Relaxed structures from a DFT study of Sn on Si's site in free-standing monolayer MoSi2N4

They can include metastable forms and reference structures, such as a clean host or a free molecule. Learned potentials proposed many of the starting structures, and made any amorphous part.

A slab (Mo36N144Si71Sn, charge +2, net moment 2 μB), relaxed in r2SCAN+rVV10:
252
Lattice="17.3378 0 0 -8.6689 15.015 0 0 0 23" pbc="T T F"
N 8.669 3.337 7.946
N 7.223 5.839 7.945
N 10.114 5.839 7.947
N 5.779 8.342 7.949
N 8.669 8.342 7.944
N 11.558 8.342 7.947
N 4.335 10.845 7.95
N 1.445 0.834 7.964
N 4.332 0.835 7.958
N 7.222 0.835 7.951
N 10.115 0.835 7.952
N 13.006 0.835 7.957
N 15.893 0.834 7.963
N 0 3.337 7.962
N 2.887 3.336 7.963
N 5.777 3.337 7.954
N 11.56 3.337 7.952
N 14.45 3.336 7.964
N -1.444 5.837 7.959
N 1.444 5.837 7.96
N 4.333 5.838 7.951
N 13.004 5.838 7.951
N -2.889 8.34 7.953
N 0 8.34 7.953
N 2.889 8.34 7.951
N -4.336 10.845 7.95
N -1.445 10.844 7.952
N 1.445 10.844 7.953
N 7.225 10.846 7.952
N 10.113 10.846 7.954
N -5.781 13.349 7.959
N -2.892 13.348 7.956
N 0 13.347 7.951
N 2.891 13.348 7.954
N 5.781 13.349 7.96
N 8.669 13.35 7.962
Si -0.001 1.669 8.44
Si 2.889 1.668 8.445
Si 5.778 1.668 8.434
Si 8.668 1.669 8.428
Si 11.56 1.669 8.433
Si 14.449 1.668 8.444
Si -1.444 4.17 8.445
Si 1.444 4.17 8.445
Si 4.333 4.171 8.436
Si 7.224 4.171 8.427
Si 10.114 4.171 8.427
Si 13.004 4.171 8.436
Si -2.89 6.672 8.434
Si 0 6.672 8.438
Si 2.889 6.672 8.434
Si 5.779 6.673 8.427
Si 8.668 6.674 8.425
Si 11.559 6.673 8.427
Si -4.335 9.176 8.428
Si -1.445 9.175 8.432
Si 1.444 9.175 8.432
Si 4.334 9.176 8.428
Si 7.225 9.176 8.427
Si 10.113 9.176 8.427
Si -5.78 11.68 8.434
Si -2.891 11.679 8.432
Si -0.001 11.679 8.432
Si 2.89 11.679 8.432
Si 5.78 11.679 8.433
Si 8.668 11.68 8.436
Si -7.225 14.182 8.445
Si -4.336 14.182 8.438
Si -1.445 14.181 8.432
Si 1.445 14.181 8.432
Si 4.335 14.182 8.438
Si 7.224 14.182 8.444
N -0.002 1.672 10.181
N 2.893 1.668 10.189
N 5.775 1.666 10.176
N 8.667 1.672 10.17
N 11.564 1.669 10.176
N 14.446 1.664 10.188
N -1.44 4.172 10.189
N 1.442 4.168 10.189
N 4.33 4.173 10.18
N 7.227 4.173 10.169
N 10.112 4.169 10.169
N 13.004 4.173 10.18
N -2.891 6.668 10.176
N -0.002 6.675 10.181
N 2.893 6.672 10.176
N 5.778 6.669 10.169
N 8.667 6.677 10.167
N 11.561 6.672 10.169
N -4.337 9.179 10.17
N -1.441 9.176 10.174
N 1.443 9.172 10.174
N 4.332 9.179 10.17
N 7.229 9.176 10.169
N 10.11 9.173 10.169
N -5.777 11.68 10.176
N -2.892 11.676 10.174
N -0.002 11.682 10.174
N 2.893 11.679 10.174
N 5.779 11.677 10.176
N 8.667 11.685 10.179
N -7.225 14.178 10.189
N -4.338 14.185 10.181
N -1.442 14.181 10.174
N 1.443 14.178 10.174
N 4.334 14.185 10.181
N 7.227 14.182 10.188
Mo 0.001 0.002 11.429
Mo 2.889 -0.001 11.432
Mo 5.782 -0.001 11.419
Mo 8.67 0.002 11.414
Mo 11.554 0.001 11.418
Mo 1.446 2.501 11.429
Mo 4.337 2.504 11.425
Mo 7.223 2.505 11.411
Mo 10.113 2.503 11.411
Mo 13.003 2.504 11.425
Mo 15.891 2.503 11.429
Mo -2.889 5.004 11.425
Mo 0.001 5.01 11.432
Mo 2.888 5.006 11.425
Mo 5.781 5.003 11.414
Mo 8.67 5.008 11.41
Mo 11.556 5.006 11.414
Mo -4.336 7.51 11.411
Mo -1.449 7.509 11.418
Mo 1.447 7.507 11.418
Mo 4.338 7.51 11.411
Mo 7.223 7.507 11.41
Mo 10.113 7.505 11.41
Mo -2.89 10.008 11.414
Mo 0.001 10.012 11.416
Mo 2.888 10.01 11.414
Mo 5.781 10.006 11.411
Mo 8.67 10.011 11.414
Mo 11.555 10.008 11.411
Mo -7.223 12.51 11.425
Mo -4.333 12.513 11.418
Mo -1.447 12.513 11.416
Mo 1.445 12.511 11.416
Mo 4.335 12.513 11.418
Mo 7.221 12.512 11.425
Mo 5.778 15.012 11.432
N -0.003 1.672 12.624
N 2.895 1.664 12.683
N 5.788 1.668 12.656
N 8.667 1.675 12.652
N 11.551 1.672 12.656
N 14.444 1.661 12.683
N -1.439 4.175 12.683
N 1.44 4.172 12.683
N 4.336 4.176 12.663
N 7.23 4.173 12.653
N 10.11 4.17 12.653
N 12.998 4.176 12.663
N -2.9 6.678 12.656
N -0.002 6.684 12.665
N 2.902 6.682 12.656
N 5.78 6.671 12.653
N 8.667 6.677 12.652
N 11.559 6.675 12.653
N -4.34 9.178 12.652
N -1.443 9.178 12.659
N 1.444 9.175 12.659
N 4.335 9.178 12.652
N 7.228 9.173 12.653
N 10.111 9.17 12.653
N -5.773 11.667 12.656
N -2.891 11.673 12.659
N -0.002 11.682 12.659
N 2.892 11.677 12.659
N 5.774 11.664 12.656
N 8.667 11.678 12.663
N -7.221 14.178 12.683
N -4.33 14.181 12.666
N -1.439 14.182 12.659
N 1.44 14.178 12.659
N 4.326 14.181 12.665
N 7.223 14.182 12.683
Si 2.963 1.654 14.426
Si 5.812 1.67 14.396
Si 8.668 1.671 14.394
Si 11.526 1.67 14.396
Si 14.374 1.653 14.426
Si -1.469 4.242 14.426
Si 1.468 4.242 14.426
Si 4.34 4.175 14.405
Si 7.228 4.175 14.395
Si 10.11 4.175 14.396
Si 12.996 4.175 14.405
Si -2.908 6.701 14.396
Si 0 6.701 14.409
Si 2.907 6.701 14.396
Si 5.784 6.674 14.395
Si 8.668 6.674 14.394
Si 11.554 6.675 14.396
Si -4.337 9.175 14.394
Si -1.446 9.184 14.401
Si 1.446 9.184 14.401
Si 4.336 9.175 14.394
Si 7.226 9.171 14.395
Si 10.112 9.171 14.395
Si -5.764 11.65 14.396
Si 5.764 11.649 14.396
Si -2.884 11.673 14.401
Si -0.001 11.679 14.401
Si 2.884 11.673 14.401
Si 8.668 11.671 14.405
Si -7.175 14.124 14.426
Si 7.174 14.125 14.426
Si -4.312 14.168 14.409
Si -1.437 14.178 14.401
Si 1.437 14.178 14.401
Si 4.311 14.168 14.409
Sn 0 1.669 14.672
N 4.401 0.823 14.888
N 7.241 0.831 14.881
N 10.096 0.831 14.88
N 12.937 0.823 14.888
N 2.893 3.339 14.894
N 5.787 3.339 14.878
N 8.669 3.339 14.877
N 11.55 3.339 14.879
N 14.444 3.339 14.893
N 4.34 5.846 14.88
N 7.226 5.841 14.877
N 10.111 5.841 14.876
N 12.997 5.846 14.88
N -1.468 5.903 14.887
N 1.468 5.903 14.886
N 5.781 8.341 14.874
N 8.669 8.339 14.878
N 11.557 8.341 14.876
N -2.896 8.358 14.879
N 0 8.362 14.887
N 2.895 8.358 14.881
N -4.324 10.831 14.882
N -1.442 10.846 14.883
N 1.441 10.846 14.882
N 4.323 10.831 14.882
N 7.221 10.836 14.879
N 10.116 10.836 14.878
N -5.736 13.295 14.887
N -2.872 13.337 14.885
N 0 13.343 14.884
N 2.871 13.337 14.886
N 5.736 13.295 14.886
N 8.669 13.342 14.894
N 1.68 0.698 15.054
N 15.657 0.698 15.055
N 0 3.61 15.056

A slab (Mo36N144Si71Sn, charge +1, net moment 1 μB), relaxed in r2SCAN+rVV10:
252
Lattice="17.3378 0 0 -8.6689 15.015 0 0 0 23" pbc="T T F"
N 1.449 0.832 7.493
N 4.333 0.835 7.507
N 7.223 0.835 7.501
N 10.115 0.835 7.501
N 13.004 0.835 7.506
N 15.888 0.832 7.493
N 0 3.342 7.493
N 2.887 3.335 7.511
N 5.777 3.337 7.505
N 8.669 3.338 7.5
N 11.561 3.337 7.505
N 14.451 3.335 7.511
N -1.445 5.838 7.507
N 1.445 5.839 7.507
N 4.333 5.837 7.505
N 7.224 5.839 7.498
N 10.114 5.839 7.498
N 13.004 5.837 7.505
N -2.89 8.34 7.501
N 0 8.341 7.5
N 2.89 8.34 7.501
N 5.78 8.341 7.5
N 8.669 8.342 7.498
N 11.558 8.341 7.5
N -4.336 10.845 7.501
N -1.445 10.844 7.498
N 1.445 10.844 7.498
N 4.336 10.845 7.501
N 7.225 10.846 7.505
N 10.112 10.846 7.505
N -5.78 13.347 7.507
N -2.89 13.347 7.5
N 0 13.347 7.498
N 2.89 13.347 7.499
N 5.78 13.347 7.506
N 8.669 13.35 7.511
Si 0 1.669 7.962
Si 2.888 1.667 7.997
Si 5.779 1.669 7.991
Si 8.669 1.669 7.987
Si 11.559 1.669 7.991
Si 14.449 1.667 7.997
Si -1.443 4.171 7.997
Si 1.442 4.171 7.997
Si 4.332 4.17 7.995
Si 7.223 4.172 7.988
Si 10.114 4.172 7.988
Si 13.005 4.17 7.995
Si -2.89 6.673 7.991
Si 0 6.674 7.991
Si 2.89 6.673 7.991
Si 5.779 6.673 7.988
Si 8.669 6.673 7.987
Si 11.558 6.673 7.988
Si -4.335 9.176 7.987
Si -1.445 9.176 7.987
Si 1.445 9.176 7.987
Si 4.335 9.176 7.987
Si 7.225 9.176 7.988
Si 10.113 9.176 7.988
Si -5.78 11.679 7.991
Si -2.89 11.679 7.987
Si 0 11.679 7.987
Si 2.889 11.679 7.987
Si 5.78 11.679 7.991
Si 8.669 11.681 7.995
Si -7.223 14.183 7.997
Si -4.334 14.181 7.991
Si -1.445 14.181 7.987
Si 1.445 14.181 7.987
Si 4.334 14.181 7.991
Si 7.223 14.183 7.997
N 0 1.668 9.692
N 2.89 1.663 9.739
N 5.778 1.668 9.731
N 8.669 1.669 9.725
N 11.559 1.668 9.73
N 14.447 1.663 9.738
N -1.44 4.175 9.739
N 1.44 4.175 9.738
N 4.329 4.168 9.735
N 7.223 4.172 9.726
N 10.115 4.172 9.726
N 13.009 4.168 9.735
N -2.889 6.673 9.731
N 0 6.678 9.73
N 2.889 6.673 9.731
N 5.779 6.672 9.726
N 8.669 6.674 9.725
N 11.558 6.672 9.726
N -4.335 9.176 9.725
N -1.445 9.178 9.725
N 1.444 9.178 9.725
N 4.334 9.176 9.725
N 7.226 9.177 9.726
N 10.112 9.177 9.726
N -5.779 11.68 9.731
N -2.888 11.678 9.725
N 0 11.679 9.725
N 2.887 11.678 9.725
N 5.779 11.68 9.73
N 8.669 11.685 9.735
N -7.219 14.183 9.739
N -4.331 14.179 9.73
N -1.444 14.18 9.725
N 1.443 14.18 9.725
N 4.33 14.179 9.73
N 7.219 14.183 9.738
Mo 0 0.023 10.975
Mo 5.783 -0.001 10.969
Mo 8.669 -0.001 10.967
Mo 11.554 -0.001 10.968
Mo -1.425 2.491 10.975
Mo 1.425 2.491 10.975
Mo 4.335 2.496 10.975
Mo 7.226 2.504 10.966
Mo 10.111 2.504 10.966
Mo 13.003 2.496 10.975
Mo -2.884 5.009 10.975
Mo 0 5.016 10.976
Mo 2.884 5.009 10.975
Mo 5.775 5.003 10.97
Mo 8.669 5.006 10.967
Mo 11.562 5.003 10.97
Mo -4.337 7.509 10.966
Mo -1.446 7.512 10.969
Mo 1.445 7.512 10.969
Mo 4.337 7.509 10.966
Mo 7.224 7.507 10.967
Mo 10.113 7.507 10.967
Mo -5.779 10.008 10.966
Mo -2.888 10.011 10.967
Mo 0 10.012 10.968
Mo 2.888 10.011 10.967
Mo 5.779 10.007 10.966
Mo 8.669 10.014 10.97
Mo -7.218 12.516 10.975
Mo -4.331 12.51 10.969
Mo -1.443 12.512 10.968
Mo 1.443 12.512 10.968
Mo 4.331 12.51 10.968
Mo 7.218 12.516 10.975
Mo -5.77 15.01 10.976
Mo 5.769 15.01 10.976
N 0 1.669 12.096
N 2.885 1.657 12.218
N 5.787 1.669 12.204
N 8.669 1.67 12.207
N 11.55 1.669 12.204
N 14.452 1.657 12.218
N -1.433 4.173 12.218
N 1.432 4.173 12.218
N 4.329 4.168 12.214
N 7.224 4.171 12.209
N 10.113 4.171 12.209
N 13.009 4.168 12.214
N -2.895 6.681 12.204
N 0 6.684 12.21
N 2.894 6.681 12.204
N 5.779 6.674 12.209
N 8.669 6.674 12.209
N 11.558 6.674 12.209
N -4.336 9.175 12.207
N -1.445 9.179 12.21
N 1.445 9.179 12.21
N 4.336 9.175 12.207
N 7.224 9.176 12.209
N 10.113 9.176 12.209
N -5.776 11.671 12.204
N -2.887 11.677 12.21
N 0 11.679 12.21
N 2.887 11.677 12.21
N 5.775 11.671 12.204
N 8.669 11.685 12.214
N -7.216 14.191 12.218
N -4.325 14.176 12.21
N -1.442 14.18 12.21
N 1.442 14.18 12.21
N 4.325 14.176 12.21
N 7.216 14.19 12.218
Si 5.79 1.669 13.944
Si 8.669 1.67 13.945
Si 11.548 1.669 13.943
Si 7.224 4.172 13.947
Si 10.113 4.172 13.947
Si -2.895 6.683 13.943
Si 2.895 6.683 13.943
Si 5.78 6.673 13.947
Si 8.669 6.673 13.947
Si 11.557 6.673 13.947
Si -4.336 9.176 13.945
Si -1.445 9.178 13.949
Si 1.445 9.178 13.949
Si 4.335 9.176 13.945
Si 7.225 9.175 13.947
Si 10.112 9.175 13.947
Si -5.774 11.67 13.944
Si -2.888 11.678 13.949
Si 0 11.679 13.949
Si 2.888 11.678 13.949
Si 5.774 11.67 13.943
Si -1.443 14.18 13.949
Si 1.443 14.18 13.949
Si 2.893 1.661 13.958
Si 14.444 1.66 13.958
Si -1.44 4.178 13.958
Si 1.44 4.179 13.958
Si 4.331 4.169 13.955
Si 13.007 4.169 13.955
Si 0 6.678 13.953
Si 8.669 11.683 13.955
Si -7.215 14.182 13.958
Si -4.33 14.179 13.953
Si 4.33 14.179 13.953
Si 7.215 14.182 13.958
N 4.36 0.835 14.426
N 7.23 0.834 14.434
N 10.107 0.834 14.434
N 12.977 0.835 14.426
N 2.885 3.334 14.45
N 5.781 3.338 14.435
N 8.669 3.338 14.435
N 11.557 3.337 14.435
N 14.452 3.334 14.45
N 4.336 5.841 14.435
N 7.225 5.84 14.436
N 10.113 5.84 14.436
N 13.002 5.841 14.435
N -1.459 5.861 14.425
N 1.459 5.862 14.425
N -2.893 8.348 14.434
N 0 8.348 14.439
N 2.893 8.348 14.434
N 5.78 8.341 14.434
N 8.669 8.341 14.436
N 11.557 8.341 14.434
N -4.331 10.839 14.434
N -1.444 10.845 14.438
N 1.444 10.845 14.438
N 4.331 10.839 14.434
N 7.224 10.843 14.435
N 10.114 10.843 14.435
N -5.767 13.324 14.426
N -2.885 13.344 14.439
N 0 13.346 14.438
N 2.884 13.344 14.439
N 5.766 13.324 14.425
N 8.669 13.352 14.449
N 1.574 0.76 14.556
N 15.762 0.76 14.556
N 0 3.487 14.556
Sn -0.001 1.669 15.507

A slab (Mo36N144Si71Sn, charge +1, net moment 1 μB), relaxed in r2SCAN+rVV10:
252
Lattice="17.3378 0 0 -8.6689 15.015 0 0 0 23" pbc="T T F"
N 7.222 0.835 7.947
N 10.115 0.835 7.947
N 5.777 3.337 7.949
N 8.669 3.337 7.943
N 11.56 3.337 7.949
N 4.333 5.838 7.949
N 7.223 5.839 7.941
N 10.114 5.839 7.941
N 13.004 5.838 7.949
N -2.89 8.34 7.947
N 0 8.34 7.95
N 2.889 8.341 7.947
N 5.779 8.342 7.943
N 8.669 8.342 7.941
N 11.558 8.342 7.943
N -4.336 10.845 7.947
N -1.445 10.844 7.947
N 1.445 10.844 7.947
N 4.335 10.845 7.947
N 7.225 10.846 7.949
N 10.113 10.846 7.948
N -2.892 13.348 7.95
N 0 13.347 7.947
N 1.445 0.834 7.959
N 4.332 0.835 7.955
N 13.005 0.835 7.955
N 15.892 0.834 7.959
N 0 3.337 7.959
N 2.887 3.336 7.959
N 14.45 3.336 7.96
N -1.444 5.837 7.955
N 1.444 5.837 7.955
N -5.781 13.349 7.955
N 2.891 13.348 7.95
N 5.78 13.349 7.955
N 8.669 13.35 7.959
Si 0 1.669 8.444
Si 2.889 1.668 8.449
Si 5.778 1.669 8.438
Si 8.669 1.669 8.432
Si 11.559 1.669 8.438
Si 14.449 1.668 8.449
Si -1.444 4.171 8.449
Si 1.444 4.171 8.449
Si 4.333 4.17 8.441
Si 7.223 4.171 8.431
Si 10.114 4.171 8.431
Si 13.004 4.17 8.441
Si -2.89 6.673 8.438
Si 0 6.672 8.442
Si 2.889 6.673 8.438
Si 5.779 6.673 8.431
Si 8.669 6.674 8.428
Si 11.558 6.673 8.431
Si -4.335 9.176 8.432
Si -1.445 9.175 8.435
Si 1.445 9.175 8.435
Si 4.334 9.176 8.432
Si 7.224 9.176 8.431
Si 10.113 9.176 8.431
Si -5.78 11.679 8.437
Si -2.891 11.679 8.435
Si 0 11.679 8.435
Si 2.89 11.679 8.435
Si 5.78 11.679 8.438
Si 8.669 11.68 8.441
Si -7.224 14.182 8.449
Si -4.336 14.182 8.442
Si -1.446 14.181 8.435
Si 1.445 14.181 8.435
Si 4.335 14.182 8.442
Si 7.224 14.182 8.449
N 0 1.669 10.18
N 2.89 1.667 10.189
N 5.777 1.669 10.176
N 8.669 1.669 10.17
N 11.56 1.669 10.176
N 14.448 1.667 10.189
N -1.444 4.172 10.189
N 1.444 4.172 10.189
N 4.332 4.17 10.18
N 7.223 4.172 10.169
N 10.114 4.172 10.17
N 13.006 4.17 10.18
N -2.89 6.671 10.176
N 0 6.672 10.181
N 2.889 6.672 10.176
N 5.78 6.672 10.169
N 8.669 6.674 10.167
N 11.558 6.672 10.169
N -4.335 9.176 10.17
N -1.445 9.176 10.174
N 1.444 9.176 10.174
N 4.334 9.176 10.17
N 7.225 9.176 10.169
N 10.112 9.176 10.169
N -5.781 11.68 10.176
N -2.89 11.679 10.174
N 0 11.679 10.174
N 2.89 11.679 10.174
N 5.781 11.68 10.176
N 8.669 11.682 10.18
N -7.223 14.181 10.188
N -4.336 14.182 10.181
N -1.446 14.181 10.174
N 1.445 14.181 10.174
N 4.336 14.182 10.181
N 7.223 14.181 10.189
Mo 0 0 11.427
Mo 2.891 -0.001 11.431
Mo 5.781 0.001 11.418
Mo 8.669 0.001 11.414
Mo 11.556 0.001 11.418
Mo 14.446 -0.001 11.432
Mo -1.446 2.503 11.427
Mo 1.445 2.503 11.427
Mo 4.335 2.503 11.425
Mo 7.225 2.505 11.41
Mo 10.112 2.505 11.411
Mo 13.002 2.503 11.425
Mo -2.89 5.006 11.425
Mo 0 5.007 11.432
Mo 2.89 5.006 11.425
Mo 5.779 5.006 11.414
Mo 8.669 5.007 11.41
Mo 11.558 5.005 11.414
Mo -1.446 7.509 11.418
Mo 1.446 7.509 11.418
Mo 4.337 7.508 11.411
Mo 7.225 7.507 11.41
Mo 10.112 7.507 11.41
Mo 13 7.508 11.41
Mo -2.89 10.01 11.414
Mo 0 10.01 11.416
Mo 2.89 10.01 11.414
Mo 5.78 10.008 11.411
Mo 8.669 10.01 11.414
Mo 11.557 10.008 11.41
Mo -7.224 12.512 11.425
Mo -4.334 12.511 11.418
Mo -1.445 12.513 11.415
Mo 1.444 12.513 11.416
Mo 4.334 12.511 11.418
Mo 7.223 12.512 11.425
N 0 1.668 12.618
N 2.891 1.664 12.683
N 5.79 1.672 12.655
N 8.669 1.672 12.651
N 11.547 1.672 12.655
N 14.447 1.664 12.683
N -1.442 4.174 12.683
N 1.441 4.174 12.683
N 4.338 4.173 12.662
N 7.226 4.173 12.653
N 10.111 4.173 12.653
N 13 4.173 12.662
N -2.898 6.682 12.655
N 0 6.681 12.665
N 2.898 6.682 12.655
N 5.782 6.674 12.653
N 8.669 6.674 12.652
N 11.555 6.674 12.653
N -4.338 9.174 12.651
N -1.447 9.178 12.657
N 1.446 9.178 12.658
N 4.337 9.174 12.651
N 7.225 9.173 12.653
N 10.113 9.173 12.652
N -5.777 11.667 12.655
N -2.889 11.676 12.657
N 0 11.679 12.657
N 2.888 11.676 12.658
N 5.776 11.667 12.655
N 8.669 11.675 12.662
N -7.22 14.182 12.683
N -4.328 14.177 12.664
N -1.443 14.181 12.657
N 1.442 14.181 12.658
N 4.328 14.177 12.665
N 7.219 14.182 12.683
Si 2.962 1.653 14.422
Si 5.811 1.67 14.392
Si 8.669 1.671 14.389
Si 11.526 1.67 14.392
Si 14.375 1.653 14.423
Si -1.468 4.242 14.423
Si 1.468 4.242 14.423
Si 4.34 4.175 14.401
Si 7.227 4.175 14.391
Si 10.11 4.175 14.391
Si 12.997 4.175 14.401
Si -2.907 6.701 14.392
Si 0 6.7 14.404
Si 2.907 6.701 14.392
Si 5.784 6.675 14.391
Si 8.669 6.674 14.39
Si 11.553 6.674 14.391
Si -4.337 9.175 14.389
Si -1.447 9.184 14.396
Si 1.446 9.184 14.396
Si 4.336 9.175 14.389
Si 7.226 9.171 14.391
Si 10.112 9.171 14.391
Si -5.764 11.65 14.391
Si 5.764 11.65 14.392
Si -2.884 11.673 14.396
Si 0 11.679 14.396
Si 2.883 11.673 14.396
Si 8.669 11.671 14.4
Si -7.175 14.125 14.422
Si 7.174 14.125 14.422
Si -4.311 14.168 14.404
Si -1.438 14.179 14.396
Si 1.437 14.178 14.396
Si 4.311 14.167 14.404
Sn 0 1.668 14.655
N 4.4 0.823 14.89
N 7.241 0.831 14.884
N 10.096 0.831 14.884
N 12.937 0.823 14.891
N 2.893 3.339 14.898
N 5.787 3.339 14.882
N 8.669 3.339 14.879
N 11.55 3.339 14.883
N 14.444 3.339 14.898
N 4.34 5.846 14.883
N 7.226 5.841 14.88
N 10.111 5.841 14.88
N 12.997 5.846 14.883
N -1.468 5.903 14.891
N 1.467 5.903 14.891
N 5.781 8.341 14.879
N 8.669 8.339 14.88
N 11.557 8.341 14.879
N -2.896 8.358 14.884
N 0 8.362 14.889
N 2.895 8.358 14.884
N -4.324 10.831 14.884
N -1.442 10.846 14.886
N 1.441 10.846 14.886
N 4.323 10.831 14.884
N 7.221 10.836 14.883
N 10.116 10.836 14.882
N -5.736 13.295 14.89
N -2.872 13.337 14.889
N 0 13.343 14.886
N 2.872 13.337 14.889
N 5.736 13.295 14.891
N 8.669 13.342 14.898
N 1.679 0.699 15.059
N 15.658 0.699 15.059
N 0 3.608 15.059
